Relaxed surfaces of GeSn2S6 (P-31m)

Miller indices refer to the conventional cell with roughly a = 6.2 Å, c = 5.9 Å. A slab's termination, or an adsorbate's site, needn't be the most stable one. Unless it was free, the lattice is the bulk crystal's, which may come from another functional.

A (0001) slab (3 Ge, 18 S and 6 Sn atoms), relaxed in r2SCAN+rVV10:
27
Lattice="6.2005 0 0 -3.1002 5.3698 0 0 0 29.1027" pbc="T T F"
S 4.243 0 7.135
S 0.979 1.695 7.135
S -2.121 3.674 7.135
Ge 0 0 8.57
Sn 3.1 1.79 8.569
Sn 0 3.58 8.569
S 1.965 0 10.006
S -0.983 1.702 10.006
S 2.118 3.668 10.006
S 4.237 0 13.115
S 0.982 1.7 13.115
S -2.119 3.67 13.115
Ge 0 0 14.551
Sn 3.1 1.79 14.551
Sn 0 3.58 14.551
S 1.963 0 15.987
S -0.982 1.7 15.987
S 2.119 3.67 15.987
S 4.235 0 19.097
S 0.983 1.702 19.097
S -2.118 3.668 19.097
Ge 0 0 20.532
Sn 3.1 1.79 20.533
Sn 0 3.58 20.533
S 1.958 0 21.968
S -0.979 1.695 21.968
S 2.121 3.674 21.968

A (0001) slab (4 Ge, 24 S and 8 Sn atoms), relaxed in r2SCAN+rVV10 with the first 12 atoms held:
36
Lattice="6.2005 0 0 -3.1002 5.3698 0 0 0 35.0786" pbc="T T F"
Ge 0 0 14.551
Sn 3.1 1.79 14.551
Sn 0 3.58 14.551
S 1.964 0 15.987
S -0.982 1.701 15.987
S 2.118 3.669 15.987
S 4.237 0 19.092
S 0.982 1.701 19.092
S -2.118 3.669 19.092
Ge 0 0 20.527
Sn 3.1 1.79 20.527
Sn 0 3.58 20.527
S 4.243 0 7.135
S 0.979 1.695 7.135
S -2.121 3.674 7.135
Ge 0 0 8.57
Sn 3.1 1.79 8.569
Sn 0 3.58 8.569
S 1.965 0 10.006
S -0.983 1.702 10.006
S 2.118 3.668 10.006
S 4.237 0 13.115
S 0.982 1.7 13.115
S -2.119 3.67 13.115
S 1.963 0 21.963
S -0.982 1.7 21.963
S 2.119 3.67 21.963
S 4.235 0 25.073
S 0.983 1.702 25.073
S -2.118 3.668 25.073
Ge 0 0 26.508
Sn 3.1 1.79 26.509
Sn 0 3.58 26.509
S 1.958 0 27.944
S -0.979 1.695 27.944
S 2.121 3.674 27.944
